Relaxed structures: P-62m Pd2Si(0001) on Pmc21 InGaN2(010) [wurtzite (10-10)]

1 cell of Pd2Si(0001) on 2 of InGaN2(010), with [11-20] along [10-1]; the film is strained by +3.4% and −2.7% in the plane and −0.2% along its normal. The learned potential PET-MAD placed the film on the substrate, for up to three pairs of terminations. DFT then relaxed up to 6 Å on each side of the interface, with the rest of the substrate held and the rest of the film rigid, and the same atoms of each slab alone.

The interface (16 Ga, 16 In, 32 N, 24 Pd and 12 Si atoms), relaxed in r2SCAN+rVV10:
100
Lattice="3.3411 5.4497 0 -3.3411 5.4497 0 0 0 50.4" pbc="T T F"
N 0.001 3.218 7.531
N 0.001 8.668 7.531
In -0.001 5.247 7.757
In -0.001 10.697 7.757
Ga -1.669 8.164 8.37
Ga 1.672 8.164 8.37
N -1.672 6.226 8.572
N 1.67 6.226 8.572
N -1.671 3.503 10.223
N 1.67 3.503 10.223
Ga -1.67 5.433 10.395
Ga 1.671 5.433 10.395
N 0 0.567 11.247
N 0 6.016 11.247
In 0 2.741 11.292
In 0 8.19 11.292
In 0 5.449 13.329
In 0 10.898 13.329
N 0 3.278 13.395
N 0 8.728 13.395
Ga -1.671 8.167 14.303
Ga 1.671 8.167 14.303
N -1.671 6.223 14.402
N 1.671 6.223 14.402
N -1.671 3.499 16.08
N 1.671 3.499 16.08
Ga -1.671 5.442 16.179
Ga 1.671 5.442 16.179
N 0 0.553 17.088
N 0 6.003 17.088
In 0 2.724 17.154
In 0 8.173 17.154
N 0 3.278 19.243
In 0 5.449 19.177
N 0 8.728 19.243
In 0 10.898 19.177
Ga -1.671 8.167 20.152
Ga 1.671 8.167 20.152
N -1.671 6.223 20.251
N 1.671 6.223 20.251
N -1.671 3.499 21.928
N 1.671 3.499 21.928
Ga -1.671 5.442 22.027
Ga 1.671 5.442 22.027
N 0 0.553 22.936
N 0 6.003 22.936
In 0 2.724 23.002
In 0 8.173 23.002
In 0.007 0.011 25.031
In 0.016 5.439 25.018
N 0 3.272 25.087
N 0 8.741 25.087
Ga -1.667 8.17 25.987
Ga 1.665 8.172 25.993
N -1.641 6.235 26.081
N 1.668 6.233 26.104
N -1.678 3.523 27.747
N 1.622 3.525 27.748
Ga -1.675 5.466 27.852
Ga 1.706 5.469 27.887
N 0.033 0.562 28.731
N 0.015 6.043 28.834
In -0.043 2.705 28.89
In -0.048 8.383 28.921
Si 0.039 5.635 30.542
Pd -2.692 5.278 30.767
Pd 1.401 3.63 30.971
Pd 1.448 7.779 31.02
Si 0.173 1.953 32.375
Pd -0.807 7 32.363
Pd -0.762 4.24 32.512
Si 0.09 9.276 32.572
Pd 1.877 5.683 32.653
Pd 1.314 3.387 34.202
Si 0.095 5.647 34.248
Pd 1.249 7.893 34.242
Pd -2.515 5.661 34.265
Si 0.132 1.992 35.98
Pd -0.78 4.203 35.98
Pd 1.886 5.634 35.978
Pd -0.779 7.08 35.979
Si 0.139 9.285 35.976
Pd 1.349 3.456 37.721
Pd -2.534 5.649 37.721
Si 0.124 5.641 37.721
Pd 1.375 7.809 37.72
Si 0.123 1.994 39.398
Pd 1.873 5.635 39.446
Si 0.126 9.286 39.384
Pd -0.785 4.205 39.458
Pd -0.779 7.08 39.458
Pd -2.524 5.641 41.147
Pd 1.343 3.508 41.175
Pd 1.35 7.768 41.173
Si 0.082 5.639 41.278
Si 0.086 2.002 42.624
Si 0.084 9.275 42.612
Pd -0.876 4.148 42.896
Pd 1.918 5.638 42.886
Pd -0.871 7.128 42.894

The strained slab of P-62m Pd2Si(0001) alone (24 Pd and 12 Si atoms), relaxed in r2SCAN+rVV10:
36
Lattice="3.3411 5.4497 0 -3.3411 5.4497 0 0 0 25.6" pbc="T T F"
Si 0.129 5.646 6.758
Pd 1.385 3.562 6.859
Pd -2.417 5.654 6.858
Pd 1.395 7.722 6.857
Si 0.162 1.996 8.314
Si 0.164 9.297 8.297
Pd -0.768 4.184 8.489
Pd 1.933 5.641 8.533
Pd -0.759 7.113 8.492
Pd 1.294 3.421 10.234
Pd -2.515 5.649 10.229
Si 0.129 5.645 10.207
Pd 1.316 7.854 10.238
Si 0.132 1.997 11.943
Pd -0.78 4.208 11.942
Pd 1.886 5.639 11.941
Pd -0.779 7.086 11.942
Si 0.139 9.29 11.939
Pd 1.349 3.461 13.684
Si 0.124 5.647 13.684
Pd -2.534 5.654 13.684
Pd 1.375 7.814 13.683
Si 0.126 9.291 15.346
Si 0.123 1.999 15.361
Pd -0.785 4.21 15.421
Pd 1.873 5.64 15.408
Pd -0.779 7.085 15.42
Pd 1.343 3.513 17.138
Pd -2.524 5.647 17.11
Pd 1.35 7.774 17.136
Si 0.082 5.644 17.241
Si 0.086 2.007 18.586
Si 0.084 9.281 18.575
Pd 1.918 5.644 18.849
Pd -0.876 4.153 18.858
Pd -0.871 7.133 18.856

The interface (16 Ga, 16 In, 32 N, 24 Pd and 12 Si atoms), relaxed in r2SCAN+rVV10:
100
Lattice="3.3411 5.4497 0 -3.3411 5.4497 0 0 0 50.4" pbc="T T F"
N 0.001 3.218 7.437
N 0.001 8.668 7.437
In -0.001 5.247 7.663
In -0.001 10.697 7.663
Ga -1.669 8.164 8.276
Ga 1.672 8.164 8.276
N -1.672 6.226 8.478
N 1.67 6.226 8.478
N -1.671 3.503 10.129
N 1.67 3.503 10.129
Ga -1.67 5.433 10.301
Ga 1.671 5.433 10.301
N 0 0.567 11.153
In 0 2.741 11.198
N 0 6.016 11.153
In 0 8.19 11.198
In 0 5.449 13.235
In 0 10.898 13.235
N 0 3.278 13.301
N 0 8.728 13.301
Ga -1.671 8.167 14.209
Ga 1.671 8.167 14.209
N -1.671 6.223 14.308
N 1.671 6.223 14.308
N -1.671 3.499 15.986
N 1.671 3.499 15.986
Ga -1.671 5.442 16.085
Ga 1.671 5.442 16.085
N 0 0.553 16.994
N 0 6.003 16.994
In 0 2.724 17.06
In 0 8.173 17.06
N 0 3.278 19.149
In 0 5.449 19.083
N 0 8.728 19.149
In 0 10.898 19.083
Ga -1.671 8.167 20.058
Ga 1.671 8.167 20.058
N -1.671 6.223 20.157
N 1.671 6.223 20.157
N -1.671 3.499 21.834
N 1.671 3.499 21.834
Ga -1.671 5.442 21.933
Ga 1.671 5.442 21.933
N 0 0.553 22.842
N 0 6.003 22.842
In 0 2.724 22.908
In 0 8.173 22.908
In -0.003 0.015 24.943
In -0.018 5.432 24.921
N 0.004 3.264 24.995
N 0.003 8.743 24.987
Ga -1.654 8.161 25.888
Ga 1.663 8.168 25.886
N -1.659 6.224 26.029
N 1.635 6.232 25.982
N 1.695 3.516 27.643
N -1.634 3.515 27.655
Ga 1.67 5.453 27.749
Ga -1.695 5.454 27.822
N -0.044 0.539 28.603
In 0.053 2.683 28.718
N 0.003 6.025 28.783
In 0.046 8.33 28.812
Si 0.088 5.724 30.541
Pd 2.588 6.055 30.751
Pd -1.548 7.648 30.943
Pd -1.036 3.585 30.964
Si -0.039 9.393 31.518
Si -0.036 2.06 32.533
Pd 1.122 4.422 32.509
Pd 0.711 7.303 32.542
Pd -1.925 5.494 32.639
Pd -0.885 3.497 34.28
Pd 2.509 6.081 34.336
Pd -1.555 7.642 34.283
Si 0.011 5.748 34.428
Si 0.083 9.348 34.375
Si 0.044 2.106 36.046
Pd 1.269 4.292 36.046
Pd -2.046 5.389 36.044
Pd 0.728 7.548 36.045
Pd -0.86 3.545 37.789
Si 0.052 5.756 37.79
Pd 2.482 6.117 37.788
Pd -1.535 7.564 37.787
Si 0.059 9.362 37.785
Si 0.062 2.106 39.504
Pd 1.254 4.313 39.491
Pd -2.07 5.359 39.489
Pd 0.725 7.555 39.498
Pd -0.844 3.562 41.215
Pd 2.505 6.094 41.211
Pd -1.495 7.562 41.21
Si 0.072 5.758 41.395
Si 0.077 9.355 41.413
Pd 1.29 4.204 42.856
Pd -2.039 5.469 42.857
Pd 0.865 7.546 42.863
Si 0.039 2.105 42.983

The strained slab of P-62m Pd2Si(0001) alone (24 Pd and 12 Si atoms), relaxed in r2SCAN+rVV10:
36
Lattice="3.3411 5.4497 0 -3.3411 5.4497 0 0 0 25.6" pbc="T T F"
Pd -0.964 3.588 6.739
Pd 2.374 6.053 6.739
Pd -1.507 7.542 6.753
Si -0.013 5.729 7.041
Si -0.013 9.36 7.02
Si -0.008 2.094 8.357
Pd 1.26 4.231 8.443
Pd -2.093 5.402 8.444
Pd 0.718 7.551 8.48
Pd -0.864 3.532 10.165
Pd 2.478 6.106 10.167
Pd -1.566 7.547 10.172
Si 0.035 5.744 10.268
Si 0.036 9.346 10.283
Si 0.032 2.094 11.919
Pd 1.256 4.279 11.919
Pd -2.058 5.376 11.918
Pd 0.715 7.536 11.919
Pd -0.872 3.532 13.662
Si 0.04 5.743 13.663
Pd 2.47 6.104 13.662
Pd -1.547 7.551 13.661
Si 0.047 9.35 13.659
Si 0.049 2.094 15.377
Pd 1.241 4.301 15.365
Pd -2.083 5.347 15.362
Pd 0.712 7.543 15.372
Pd -0.857 3.55 17.088
Pd 2.492 6.081 17.085
Pd -1.507 7.55 17.083
Si 0.059 5.745 17.269
Si 0.064 9.342 17.286
Pd 1.277 4.191 18.73
Pd -2.051 5.457 18.731
Pd 0.853 7.534 18.736
Si 0.026 2.093 18.856

The interface (16 Ga, 16 In, 32 N, 24 Pd and 12 Si atoms), relaxed in r2SCAN+rVV10:
100
Lattice="3.3411 5.4497 0 -3.3411 5.4497 0 0 0 50.4" pbc="T T F"
N -1.671 3.511 7.423
N 1.67 3.511 7.423
Ga -1.673 5.277 7.788
Ga 1.668 5.277 7.788
N -0.003 0.595 8.372
In 0.001 2.744 8.37
N -0.003 6.044 8.372
In 0.001 8.194 8.37
N -0.002 3.261 10.534
In -0.003 5.421 10.523
N -0.002 8.711 10.534
In -0.003 10.87 10.523
Ga -1.671 2.728 11.436
Ga 1.67 2.728 11.436
N -1.673 6.23 11.546
N 1.668 6.23 11.546
N -1.671 3.499 13.225
N 1.671 3.499 13.225
Ga -1.671 5.442 13.323
Ga 1.671 5.442 13.323
N 0 0.553 14.232
N 0 6.003 14.232
In 0 2.724 14.298
In 0 8.173 14.298
In 0 5.449 16.322
In 0 10.898 16.322
N 0 3.278 16.388
N 0 8.728 16.388
Ga -1.671 8.167 17.297
Ga 1.671 8.167 17.297
N -1.671 6.223 17.395
N 1.671 6.223 17.395
N -1.671 3.499 19.073
N 1.671 3.499 19.073
Ga -1.671 5.442 19.172
Ga 1.671 5.442 19.172
N 0 0.553 20.081
In 0 2.724 20.147
N 0 6.003 20.081
In 0 8.173 20.147
N 0 3.278 22.236
In 0 5.449 22.17
N 0 8.728 22.236
In 0 10.898 22.17
Ga -1.671 8.167 23.145
Ga 1.671 8.167 23.145
N -1.671 6.223 23.244
N 1.671 6.223 23.244
N -1.664 3.504 24.92
N 1.676 3.499 24.919
Ga -1.666 5.446 25.018
Ga 1.68 5.442 25.013
N -0.001 0.545 25.932
N 0.017 6.012 25.903
In 0.007 2.707 25.976
In 0.006 8.176 25.986
In 0.002 5.445 27.981
In -3.29 5.47 28.042
N 0.013 3.292 28.072
N 0.021 8.764 28.096
Ga -1.673 2.781 28.979
N -1.625 6.273 28.995
Ga -1.67 8.158 29.022
N 1.681 6.255 29.065
Si 1.62 5.848 30.779
Pd -0.962 5.664 31.024
Pd -0.473 9.195 31.013
Pd -0.405 2.729 31.11
Si -1.606 7.651 32.54
Pd 0.071 0.477 32.638
Pd 0.805 7.29 32.571
Si -1.682 4.105 32.703
Pd 0.85 4.466 32.725
Pd -0.466 2.665 34.387
Pd -0.961 5.939 34.364
Si 1.722 5.913 34.396
Pd -0.376 9.146 34.37
Pd 0.135 0.445 36.109
Si -1.613 4.096 36.107
Pd 0.809 4.464 36.111
Pd 0.81 7.342 36.11
Si -1.62 7.703 36.111
Pd -0.377 2.62 37.851
Pd -0.944 5.91 37.852
Si 1.713 5.903 37.852
Pd -0.403 9.167 37.853
Si -1.626 4.097 39.515
Si -1.629 7.705 39.529
Pd 0.121 0.446 39.577
Pd 0.804 4.466 39.589
Pd 0.81 7.341 39.589
Pd -0.402 2.58 41.304
Pd -0.934 5.902 41.278
Pd -0.409 9.219 41.306
Si 1.671 5.9 41.409
Si -1.668 4.087 42.743
Si -1.666 7.713 42.755
Pd 0.167 0.45 43.017
Pd 0.713 4.409 43.027
Pd 0.718 7.389 43.025
